Relaxed structures: I41/amd Sn(100) on I4/mmm Ca2ZnN2(110)

5 cells of Sn(100) on 3 of Ca2ZnN2(110), with [01-1] along [1-1-1]; the film is strained by +1.7% and +0.2% in the plane and −1.3% along its normal. The learned potential PET-MAD placed the film on the substrate, for up to three pairs of terminations. DFT then relaxed up to 6 Å on each side of the interface, with the rest of the substrate held and the rest of the film rigid, and the same atoms of each slab alone.

The interface (Ca54N54Sn40Zn27), relaxed in r2SCAN+rVV10:
175
Lattice="2.5196 6.2648 0 -12.598 6.2648 0 0 0 44.8" pbc="T T F"
Zn -7.559 6.262 6.785
Zn -2.519 6.262 6.785
Zn 2.52 6.262 6.785
N -0.001 1.822 6.885
Ca -2.519 2.103 6.879
Ca -5.037 4.162 6.878
Ca 0.003 4.162 6.878
N -7.565 4.436 6.886
N -2.526 4.436 6.886
N -7.56 8.087 6.885
N -2.521 8.087 6.885
Ca -10.077 8.368 6.879
Ca -5.038 8.368 6.879
Ca -7.556 10.427 6.878
N -10.085 10.701 6.886
N -2.52 1.824 9.328
N -5.043 4.439 9.33
N -0.003 4.439 9.33
Zn -10.078 6.264 9.325
Zn -5.038 6.264 9.325
Zn 0.001 6.264 9.325
N -10.079 8.088 9.328
N -5.04 8.088 9.328
N -7.562 10.704 9.33
Ca -0.001 2.037 9.355
Ca -7.559 4.228 9.355
Ca -2.52 4.228 9.355
Ca -7.559 8.302 9.355
Ca -2.52 8.302 9.355
Ca -10.079 10.493 9.355
Zn 0 0 11.85
N 0 1.826 11.85
Ca -2.52 2.039 11.85
Ca -5.039 4.226 11.85
Ca 0 4.226 11.85
N -7.559 4.439 11.85
N -2.52 4.439 11.85
Zn -7.559 6.265 11.85
Zn -2.52 6.265 11.85
N -7.559 8.091 11.85
N -2.52 8.091 11.85
Ca -10.078 8.304 11.85
Ca -5.039 8.304 11.85
Ca -7.559 10.491 11.85
N -10.078 10.703 11.85
N -2.52 1.826 14.369
Ca 0 2.039 14.369
Ca -7.559 4.226 14.369
Ca -2.52 4.226 14.369
N -5.039 4.439 14.369
N 0 4.439 14.369
Zn -10.078 6.265 14.369
Zn -5.039 6.265 14.369
Zn 0 6.265 14.369
N -10.078 8.091 14.369
N -5.039 8.091 14.369
Ca -7.559 8.304 14.369
Ca -2.52 8.304 14.369
Ca -10.078 10.491 14.369
N -7.559 10.703 14.369
Zn 0 0 16.889
N 0 1.826 16.889
Ca -2.52 2.039 16.889
Ca -5.039 4.226 16.889
Ca 0 4.226 16.889
N -7.559 4.439 16.889
N -2.52 4.439 16.889
Zn -7.559 6.265 16.889
Zn -2.52 6.265 16.889
N -7.559 8.091 16.889
N -2.52 8.091 16.889
Ca -10.078 8.304 16.889
Ca -5.039 8.304 16.889
Ca -7.559 10.491 16.889
N -10.078 10.703 16.889
N -2.52 1.826 19.408
Ca 0 2.039 19.408
Ca -7.559 4.226 19.408
Ca -2.52 4.226 19.408
N -5.039 4.439 19.408
N 0 4.439 19.408
Zn -10.078 6.265 19.408
Zn -5.039 6.265 19.408
Zn 0 6.265 19.408
N -10.078 8.091 19.408
N -5.039 8.091 19.408
Ca -7.559 8.304 19.408
Ca -2.52 8.304 19.408
Ca -10.078 10.491 19.408
N -7.559 10.703 19.408
Zn 0 0 21.928
N 0 1.826 21.928
Ca -2.52 2.039 21.928
Ca -5.039 4.226 21.928
Ca 0 4.226 21.928
N -7.559 4.439 21.928
N -2.52 4.439 21.928
Zn -7.559 6.265 21.928
Zn -2.52 6.265 21.928
N -7.559 8.091 21.928
N -2.52 8.091 21.928
Ca -10.078 8.304 21.928
Ca -5.039 8.304 21.928
Ca -7.559 10.491 21.928
N -10.078 10.703 21.928
N -2.528 1.824 24.413
Ca -0.012 2.019 24.389
Ca -7.556 4.228 24.444
Ca -2.51 4.245 24.399
N 0.011 4.433 24.419
N -5.028 4.462 24.431
Zn 0.002 6.261 24.418
N -10.094 8.071 24.42
Ca -7.561 8.301 24.438
Ca -2.526 8.312 24.433
Ca -10.076 10.481 24.425
Zn -10.078 6.24 24.462
Zn -5.043 6.29 24.469
N -5.046 8.116 24.509
N -7.561 10.68 24.511
Ca -2.512 2.013 26.825
Ca -0.012 4.235 26.84
Ca -4.945 4.295 26.846
Ca -10.172 8.228 26.819
N -0.035 1.802 26.869
N -2.461 4.436 26.867
Zn -7.569 6.269 26.868
N -2.479 8.198 26.926
N -7.49 4.434 26.977
Zn 2.476 6.2 26.989
Zn -2.494 6.319 27.033
N -7.652 8.101 26.966
Ca -4.995 8.341 27.019
Ca -7.591 10.446 27.015
N -10.134 10.601 26.951
Sn -0.127 1.967 29.2
Sn -2.307 4.194 29.177
Sn -6.926 4.844 29.287
Sn -8.277 7.795 29.284
Sn -2.205 8.497 29.289
Sn -10.344 10.256 29.279
Sn -0.006 6.273 29.492
Sn -10.717 6.009 29.741
Sn -4.301 6.397 29.695
Sn -5.969 8.988 30.342
Sn -3.128 5.403 32.349
Sn -0.63 7.063 32.272
Sn -11.737 6.875 32.437
Sn -7.323 10.702 32.354
Sn -1.118 2.97 32.469
Sn -5.16 3.249 32.504
Sn 1.375 4.619 32.476
Sn -7.201 5.775 32.578
Sn -9.218 8.409 32.602
Sn -5.017 7.748 32.747
Sn 0.162 1.385 35.354
Sn -4.339 2.282 35.35
Sn -1.854 3.891 35.354
Sn -6.354 4.788 35.35
Sn 0.197 6.041 35.35
Sn -3.869 6.397 35.354
Sn -8.37 7.294 35.35
Sn -5.885 8.903 35.354
Sn -10.386 9.8 35.35
Sn -7.901 11.409 35.354
Sn -5.266 3.424 38.048
Sn 1.285 4.677 38.048
Sn -7.281 5.93 38.048
Sn -0.731 7.183 38.048
Sn -9.297 8.436 38.048
Sn -0.945 2.759 38.051
Sn -2.961 5.265 38.051
Sn -11.527 6.518 38.051
Sn -4.976 7.771 38.051
Sn -6.992 10.277 38.051

The strained slab of I41/amd Sn(100) alone (Sn40), relaxed in r2SCAN+rVV10:
40
Lattice="2.5196 6.2648 0 -12.598 6.2648 0 0 0 21.6" pbc="T T F"
Sn -4.328 2.198 6.646
Sn 0.208 5.956 6.649
Sn -8.357 7.211 6.649
Sn -10.375 9.716 6.649
Sn -0.051 1.578 6.654
Sn -2.068 4.083 6.656
Sn -6.344 4.704 6.651
Sn -10.632 5.339 6.656
Sn -4.083 6.589 6.656
Sn -6.094 9.096 6.654
Sn -1.099 2.89 9.345
Sn -5.276 3.387 9.337
Sn 1.272 4.641 9.339
Sn -3.115 5.396 9.345
Sn -7.291 5.894 9.34
Sn -11.68 6.65 9.343
Sn -0.741 7.148 9.337
Sn -5.127 7.905 9.344
Sn -9.309 8.4 9.339
Sn -7.143 10.411 9.344
Sn 0.071 1.436 12.257
Sn -4.429 2.333 12.253
Sn -1.944 3.942 12.257
Sn -6.445 4.838 12.253
Sn 0.106 6.091 12.253
Sn -3.96 6.448 12.257
Sn -8.461 7.344 12.253
Sn -5.976 8.954 12.257
Sn -10.476 9.85 12.253
Sn -7.991 11.46 12.257
Sn -1.036 2.81 14.954
Sn -5.356 3.475 14.95
Sn 1.195 4.728 14.95
Sn -3.051 5.316 14.954
Sn -7.372 5.981 14.95
Sn -11.618 6.569 14.954
Sn -0.821 7.234 14.95
Sn -5.067 7.822 14.954
Sn -9.388 8.487 14.95
Sn -7.083 10.328 14.954
